Relaxed structures from a DFT study of MoCl2 adsorbed on Mo/N-terminated β-Mo2N(001)

They can include metastable forms and reference structures, such as a clean host or a free molecule. Learned potentials proposed many of the starting structures, and made any amorphous part.

A slab (Cl2Mo73N36), relaxed in rev-vdW-DF2 with the first 72 atoms held:
111
Lattice="12.0037 0 0 -3.0009 9.0027 0 0 0 25" pbc="T T F"
Mo 1.511 1.5 6
Mo 7.512 1.5 6
Mo -1.49 4.501 6
Mo 4.511 4.501 6
Mo 1.51 7.502 6
Mo 7.512 7.502 6
N 0.01 0 6.094
N 6.012 0 6.094
N 3.011 3.001 6.094
N 9.013 3.001 6.094
N 0.01 6.002 6.094
N 6.012 6.002 6.094
Mo 4.511 1.5 6.188
Mo 10.513 1.5 6.188
Mo 1.511 4.501 6.188
Mo 7.512 4.501 6.188
Mo -1.49 7.502 6.188
Mo 4.511 7.502 6.188
Mo 3.011 0 7.997
Mo 9.013 0 7.997
Mo 0.01 3.001 7.997
Mo 6.012 3.001 7.997
Mo 3.011 6.002 7.997
Mo 9.013 6.002 7.997
N 1.511 1.5 8.091
N 7.512 1.5 8.091
N -1.49 4.501 8.091
N 4.511 4.501 8.091
N 1.51 7.502 8.091
N 7.512 7.502 8.091
Mo 0.01 0 8.185
Mo 6.012 0 8.185
Mo 3.011 3.001 8.185
Mo 9.013 3.001 8.185
Mo 0.01 6.002 8.185
Mo 6.012 6.002 8.185
Mo 4.511 1.5 9.993
Mo 10.513 1.5 9.993
Mo 1.511 4.501 9.993
Mo 7.512 4.501 9.993
Mo -1.49 7.502 9.993
Mo 4.511 7.502 9.993
N 3.011 0 10.088
N 9.013 0 10.088
N 0.01 3.001 10.088
N 6.012 3.001 10.088
N 3.011 6.002 10.088
N 9.013 6.002 10.088
Mo 1.511 1.5 10.182
Mo 7.512 1.5 10.182
Mo -1.49 4.501 10.182
Mo 4.511 4.501 10.182
Mo 1.51 7.502 10.182
Mo 7.512 7.502 10.182
Mo 0.01 0 11.99
Mo 6.012 0 11.99
Mo 3.011 3.001 11.99
Mo 9.013 3.001 11.99
Mo 0.01 6.002 11.99
Mo 6.012 6.002 11.99
N 4.511 1.5 12.084
N 10.513 1.5 12.084
N 1.511 4.501 12.084
N 7.512 4.501 12.084
N -1.49 7.502 12.084
N 4.511 7.502 12.084
Mo 3.011 0 12.178
Mo 9.013 0 12.178
Mo 0.01 3.001 12.178
Mo 6.012 3.001 12.178
Mo 3.011 6.002 12.178
Mo 9.013 6.002 12.178
N 6.017 0 14.039
Mo 7.538 1.467 14.049
N 3.014 3.008 14.037
N 6.031 5.99 14.046
N 0.014 0.005 14.067
N 9.013 3.002 14.051
Mo 4.482 4.523 14.055
N -0.001 6.017 14.064
Mo 1.543 1.504 14.168
Mo 4.461 1.452 14.239
Mo 1.514 4.531 14.249
Mo 10.492 4.517 14.171
Mo 7.589 4.566 14.231
Mo 1.505 7.547 14.165
Mo 4.516 7.476 14.248
Mo 7.534 7.485 14.168
Mo 10.496 1.484 14.267
Mo -1.517 7.484 14.26
Mo -0.012 3.001 15.966
Mo 3.014 5.99 15.957
Mo 6.035 6.031 16.041
Mo 9.006 5.99 15.995
Mo 6.013 8.998 15.964
Mo 3.101 0.1 16.069
Mo 2.987 2.949 16.101
Mo 9.054 3.022 16.052
Mo 0.014 5.975 16.052
Mo 2.954 8.968 16.101
Mo 8.986 9 16.06
N 7.574 1.485 16.162
N 4.511 4.555 16.177
N 1.444 1.492 16.301
Mo 5.894 2.874 16.27
N 1.483 7.45 16.311
N -1.488 4.517 16.367
N 7.531 7.493 16.361
Mo 4.809 1.791 17.955
Cl 6.257 0.009 18.591
Cl 3.03 3.241 18.595

A slab (Cl2Mo73N36), relaxed in rev-vdW-DF2 with the first 72 atoms held:
111
Lattice="12.0037 0 0 -3.0009 9.0027 0 0 0 25" pbc="T T F"
Mo 1.511 1.5 6
Mo 7.512 1.5 6
Mo -1.49 4.501 6
Mo 4.511 4.501 6
Mo 1.51 7.502 6
Mo 7.512 7.502 6
N 0.01 0 6.094
N 6.012 0 6.094
N 3.011 3.001 6.094
N 9.013 3.001 6.094
N 0.01 6.002 6.094
N 6.012 6.002 6.094
Mo 4.511 1.5 6.188
Mo 10.513 1.5 6.188
Mo 1.511 4.501 6.188
Mo 7.512 4.501 6.188
Mo -1.49 7.502 6.188
Mo 4.511 7.502 6.188
Mo 3.011 0 7.997
Mo 9.013 0 7.997
Mo 0.01 3.001 7.997
Mo 6.012 3.001 7.997
Mo 3.011 6.002 7.997
Mo 9.013 6.002 7.997
N 1.511 1.5 8.091
N 7.512 1.5 8.091
N -1.49 4.501 8.091
N 4.511 4.501 8.091
N 1.51 7.502 8.091
N 7.512 7.502 8.091
Mo 0.01 0 8.185
Mo 6.012 0 8.185
Mo 3.011 3.001 8.185
Mo 9.013 3.001 8.185
Mo 0.01 6.002 8.185
Mo 6.012 6.002 8.185
Mo 4.511 1.5 9.993
Mo 10.513 1.5 9.993
Mo 1.511 4.501 9.993
Mo 7.512 4.501 9.993
Mo -1.49 7.502 9.993
Mo 4.511 7.502 9.993
N 3.011 0 10.088
N 9.013 0 10.088
N 0.01 3.001 10.088
N 6.012 3.001 10.088
N 3.011 6.002 10.088
N 9.013 6.002 10.088
Mo 1.511 1.5 10.182
Mo 7.512 1.5 10.182
Mo -1.49 4.501 10.182
Mo 4.511 4.501 10.182
Mo 1.51 7.502 10.182
Mo 7.512 7.502 10.182
Mo 0.01 0 11.99
Mo 6.012 0 11.99
Mo 3.011 3.001 11.99
Mo 9.013 3.001 11.99
Mo 0.01 6.002 11.99
Mo 6.012 6.002 11.99
N 4.511 1.5 12.084
N 10.513 1.5 12.084
N 1.511 4.501 12.084
N 7.512 4.501 12.084
N -1.49 7.502 12.084
N 4.511 7.502 12.084
Mo 3.011 0 12.178
Mo 9.013 0 12.178
Mo 0.01 3.001 12.178
Mo 6.012 3.001 12.178
Mo 3.011 6.002 12.178
Mo 9.013 6.002 12.178
Mo 1.484 1.534 14.047
N 3.006 3 14.039
N -0.009 6.014 14.046
N 3.008 8.996 14.038
N 0.01 -0.001 14.051
N 9.009 2.997 14.068
N 6.023 5.986 14.064
Mo 1.539 7.48 14.053
Mo 4.562 1.549 14.238
Mo 7.479 1.497 14.169
Mo 1.507 4.528 14.248
Mo 4.516 4.457 14.165
Mo 10.492 4.52 14.168
Mo -1.567 7.437 14.231
Mo 4.508 7.473 14.249
Mo 7.533 7.488 14.172
Mo 10.53 1.517 14.267
Mo 7.539 4.52 14.26
Mo 9.035 0.001 15.966
Mo 0.009 3.005 15.964
Mo -0.014 5.971 16.041
Mo 3.007 6.015 15.957
Mo 9.019 6.014 15.995
Mo 6.037 0.054 16.102
Mo 5.923 2.903 16.069
Mo 3.071 3.037 16.102
Mo 9.041 3.003 16.061
Mo 6.007 6.028 16.053
Mo 8.972 8.981 16.052
N 1.45 1.518 16.16
N 1.511 7.451 16.174
Mo 3.13 0.128 16.27
N 7.579 1.51 16.302
N 4.539 4.556 16.312
N 10.494 4.511 16.361
N 7.51 7.487 16.368
Mo 4.214 1.21 17.956
Cl 2.766 2.992 18.59
Cl 2.993 8.764 18.593

A slab (Cl2Mo73N36), relaxed in rev-vdW-DF2 with the first 72 atoms held:
111
Lattice="12.0037 0 0 -3.0009 9.0027 0 0 0 25" pbc="T T F"
Mo 1.511 1.5 6
Mo 7.512 1.5 6
Mo -1.49 4.501 6
Mo 4.511 4.501 6
Mo 1.51 7.502 6
Mo 7.512 7.502 6
N 0.01 0 6.094
N 6.012 0 6.094
N 3.011 3.001 6.094
N 9.013 3.001 6.094
N 0.01 6.002 6.094
N 6.012 6.002 6.094
Mo 4.511 1.5 6.188
Mo 10.513 1.5 6.188
Mo 1.511 4.501 6.188
Mo 7.512 4.501 6.188
Mo -1.49 7.502 6.188
Mo 4.511 7.502 6.188
Mo 3.011 0 7.997
Mo 9.013 0 7.997
Mo 0.01 3.001 7.997
Mo 6.012 3.001 7.997
Mo 3.011 6.002 7.997
Mo 9.013 6.002 7.997
N 1.511 1.5 8.091
N 7.512 1.5 8.091
N -1.49 4.501 8.091
N 4.511 4.501 8.091
N 1.51 7.502 8.091
N 7.512 7.502 8.091
Mo 0.01 0 8.185
Mo 6.012 0 8.185
Mo 3.011 3.001 8.185
Mo 9.013 3.001 8.185
Mo 0.01 6.002 8.185
Mo 6.012 6.002 8.185
Mo 4.511 1.5 9.993
Mo 10.513 1.5 9.993
Mo 1.511 4.501 9.993
Mo 7.512 4.501 9.993
Mo -1.49 7.502 9.993
Mo 4.511 7.502 9.993
N 3.011 0 10.088
N 9.013 0 10.088
N 0.01 3.001 10.088
N 6.012 3.001 10.088
N 3.011 6.002 10.088
N 9.013 6.002 10.088
Mo 1.511 1.5 10.182
Mo 7.512 1.5 10.182
Mo -1.49 4.501 10.182
Mo 4.511 4.501 10.182
Mo 1.51 7.502 10.182
Mo 7.512 7.502 10.182
Mo 0.01 0 11.99
Mo 6.012 0 11.99
Mo 3.011 3.001 11.99
Mo 9.013 3.001 11.99
Mo 0.01 6.002 11.99
Mo 6.012 6.002 11.99
N 4.511 1.5 12.084
N 10.513 1.5 12.084
N 1.511 4.501 12.084
N 7.512 4.501 12.084
N -1.49 7.502 12.084
N 4.511 7.502 12.084
Mo 3.011 0 12.178
Mo 9.013 0 12.178
Mo 0.01 3.001 12.178
Mo 6.012 3.001 12.178
Mo 3.011 6.002 12.178
Mo 9.013 6.002 12.178
N 2.995 3.02 14.045
N 9.029 2.982 14.045
N 0.009 6.002 14.048
N -2.99 9.002 14.048
N 6 0.009 14.071
Mo 7.498 1.492 14.143
Mo 4.525 4.51 14.143
N 6.024 5.992 14.072
Mo 1.513 7.519 14.139
Mo 7.51 7.485 14.138
Mo 1.496 1.513 14.152
Mo 10.563 1.539 14.249
Mo -1.476 4.489 14.152
Mo 1.461 4.463 14.249
Mo 4.511 7.502 14.233
Mo 4.517 1.515 14.252
Mo 7.507 4.487 14.251
Mo -1.491 7.502 14.252
Mo 0.057 0.003 16.041
Mo 3.012 0.001 15.976
Mo 9.054 0.028 16.008
Mo 0.01 3.001 15.977
Mo 3.02 2.957 16.032
Mo 6.011 3 15.975
Mo 9.004 3.046 16.033
Mo -0.038 5.999 16.041
Mo 2.97 5.974 16.008
Mo 9.011 6.001 15.976
Mo 5.871 6.127 16.157
Mo 3.152 8.877 16.157
N 1.507 1.512 16.342
N 7.509 1.552 16.263
N 4.516 4.449 16.263
N -1.487 4.489 16.342
N 1.448 7.522 16.253
N 7.576 7.482 16.252
Mo 4.513 7.5 17.852
Cl 9.112 0.082 18.525
Cl 2.915 5.918 18.525

A slab (Cl2Mo73N36), relaxed in rev-vdW-DF2 with the first 72 atoms held:
111
Lattice="12.0037 0 0 -3.0009 9.0027 0 0 0 25" pbc="T T F"
Mo 1.511 1.5 6
Mo 7.512 1.5 6
Mo -1.49 4.501 6
Mo 4.511 4.501 6
Mo 1.51 7.502 6
Mo 7.512 7.502 6
N 0.01 0 6.094
N 6.012 0 6.094
N 3.011 3.001 6.094
N 9.013 3.001 6.094
N 0.01 6.002 6.094
N 6.012 6.002 6.094
Mo 4.511 1.5 6.188
Mo 10.513 1.5 6.188
Mo 1.511 4.501 6.188
Mo 7.512 4.501 6.188
Mo -1.49 7.502 6.188
Mo 4.511 7.502 6.188
Mo 3.011 0 7.997
Mo 9.013 0 7.997
Mo 0.01 3.001 7.997
Mo 6.012 3.001 7.997
Mo 3.011 6.002 7.997
Mo 9.013 6.002 7.997
N 1.511 1.5 8.091
N 7.512 1.5 8.091
N -1.49 4.501 8.091
N 4.511 4.501 8.091
N 1.51 7.502 8.091
N 7.512 7.502 8.091
Mo 0.01 0 8.185
Mo 6.012 0 8.185
Mo 3.011 3.001 8.185
Mo 9.013 3.001 8.185
Mo 0.01 6.002 8.185
Mo 6.012 6.002 8.185
Mo 4.511 1.5 9.993
Mo 10.513 1.5 9.993
Mo 1.511 4.501 9.993
Mo 7.512 4.501 9.993
Mo -1.49 7.502 9.993
Mo 4.511 7.502 9.993
N 3.011 0 10.088
N 9.013 0 10.088
N 0.01 3.001 10.088
N 6.012 3.001 10.088
N 3.011 6.002 10.088
N 9.013 6.002 10.088
Mo 1.511 1.5 10.182
Mo 7.512 1.5 10.182
Mo -1.49 4.501 10.182
Mo 4.511 4.501 10.182
Mo 1.51 7.502 10.182
Mo 7.512 7.502 10.182
Mo 0.01 0 11.99
Mo 6.012 0 11.99
Mo 3.011 3.001 11.99
Mo 9.013 3.001 11.99
Mo 0.01 6.002 11.99
Mo 6.012 6.002 11.99
N 4.511 1.5 12.084
N 10.513 1.5 12.084
N 1.511 4.501 12.084
N 7.512 4.501 12.084
N -1.49 7.502 12.084
N 4.511 7.502 12.084
Mo 3.011 0 12.178
Mo 9.013 0 12.178
Mo 0.01 3.001 12.178
Mo 6.012 3.001 12.178
Mo 3.011 6.002 12.178
Mo 9.013 6.002 12.178
N 5.992 0.012 14.046
N 9.01 2.993 14.037
Mo 4.484 4.535 14.046
N 6.007 6.002 14.039
Mo 7.541 1.478 14.053
N 3.011 3 14.051
N 0.006 5.997 14.067
N -2.979 8.987 14.064
Mo 4.433 1.434 14.23
Mo 1.532 1.485 14.172
Mo 10.509 1.471 14.249
Mo 7.562 4.55 14.238
Mo 10.48 4.497 14.168
Mo 1.489 7.52 14.168
Mo 4.507 7.529 14.248
Mo 7.517 7.457 14.166
Mo 1.527 4.518 14.267
Mo -1.465 7.52 14.261
Mo 3.016 0.01 15.996
Mo 9.009 0.011 15.957
Mo 0.031 3 15.966
Mo 3.01 6.005 15.964
Mo 2.986 8.972 16.041
Mo 0.006 0.025 16.053
Mo 2.969 2.978 16.052
Mo 9.037 3.055 16.101
Mo 8.923 5.903 16.069
Mo 0.036 6.003 16.061
Mo 6.071 6.036 16.102
N 7.512 1.447 16.174
N 4.45 4.517 16.159
Mo 6.129 3.127 16.268
N -1.424 4.51 16.302
N 7.54 7.555 16.312
N 1.507 1.484 16.368
N 1.491 7.51 16.361
Mo 7.21 4.207 17.954
Cl 8.995 2.762 18.593
Cl 5.766 5.993 18.59

A slab (Cl2Mo73N36), relaxed in rev-vdW-DF2 with the first 72 atoms held:
111
Lattice="12.0037 0 0 -3.0009 9.0027 0 0 0 25" pbc="T T F"
Mo 1.511 1.5 6
Mo 7.512 1.5 6
Mo -1.49 4.501 6
Mo 4.511 4.501 6
Mo 1.51 7.502 6
Mo 7.512 7.502 6
N 0.01 0 6.094
N 6.012 0 6.094
N 3.011 3.001 6.094
N 9.013 3.001 6.094
N 0.01 6.002 6.094
N 6.012 6.002 6.094
Mo 4.511 1.5 6.188
Mo 10.513 1.5 6.188
Mo 1.511 4.501 6.188
Mo 7.512 4.501 6.188
Mo -1.49 7.502 6.188
Mo 4.511 7.502 6.188
Mo 3.011 0 7.997
Mo 9.013 0 7.997
Mo 0.01 3.001 7.997
Mo 6.012 3.001 7.997
Mo 3.011 6.002 7.997
Mo 9.013 6.002 7.997
N 1.511 1.5 8.091
N 7.512 1.5 8.091
N -1.49 4.501 8.091
N 4.511 4.501 8.091
N 1.51 7.502 8.091
N 7.512 7.502 8.091
Mo 0.01 0 8.185
Mo 6.012 0 8.185
Mo 3.011 3.001 8.185
Mo 9.013 3.001 8.185
Mo 0.01 6.002 8.185
Mo 6.012 6.002 8.185
Mo 4.511 1.5 9.993
Mo 10.513 1.5 9.993
Mo 1.511 4.501 9.993
Mo 7.512 4.501 9.993
Mo -1.49 7.502 9.993
Mo 4.511 7.502 9.993
N 3.011 0 10.088
N 9.013 0 10.088
N 0.01 3.001 10.088
N 6.012 3.001 10.088
N 3.011 6.002 10.088
N 9.013 6.002 10.088
Mo 1.511 1.5 10.182
Mo 7.512 1.5 10.182
Mo -1.49 4.501 10.182
Mo 4.511 4.501 10.182
Mo 1.51 7.502 10.182
Mo 7.512 7.502 10.182
Mo 0.01 0 11.99
Mo 6.012 0 11.99
Mo 3.011 3.001 11.99
Mo 9.013 3.001 11.99
Mo 0.01 6.002 11.99
Mo 6.012 6.002 11.99
N 4.511 1.5 12.084
N 10.513 1.5 12.084
N 1.511 4.501 12.084
N 7.512 4.501 12.084
N -1.49 7.502 12.084
N 4.511 7.502 12.084
Mo 3.011 0 12.178
Mo 9.013 0 12.178
Mo 0.01 3.001 12.178
Mo 6.012 3.001 12.178
Mo 3.011 6.002 12.178
Mo 9.013 6.002 12.178
N 6.013 -0.001 14.048
N 3.027 2.982 14.044
N 8.997 3.02 14.044
N 6.011 6.003 14.047
N -0.001 0.009 14.072
Mo 1.496 1.492 14.143
Mo -1.476 4.51 14.143
N 0.022 5.993 14.072
Mo 1.508 7.485 14.139
Mo 7.515 7.519 14.138
Mo 4.561 1.54 14.249
Mo 7.497 1.513 14.152
Mo 4.526 4.489 14.152
Mo 7.462 4.462 14.249
Mo -1.49 7.503 14.233
Mo 10.519 1.514 14.251
Mo 1.504 4.487 14.251
Mo 4.512 7.503 14.252
Mo 3.052 0.028 16.008
Mo 6.06 0.002 16.041
Mo 9.014 0.001 15.976
Mo 0.01 3.001 15.975
Mo 3.001 3.045 16.032
Mo 6.012 3.001 15.977
Mo 9.022 2.956 16.032
Mo 3.01 6.001 15.976
Mo 5.964 5.999 16.041
Mo 8.972 5.974 16.008
Mo -0.132 6.128 16.157
Mo -2.849 8.876 16.158
N 7.508 1.512 16.341
N 1.506 1.553 16.263
N 10.517 4.449 16.263
N 4.515 4.489 16.341
N 1.573 7.482 16.253
N 7.449 7.522 16.252
Mo -1.492 7.504 17.852
Cl 3.108 0.082 18.525
Cl 8.914 5.919 18.525
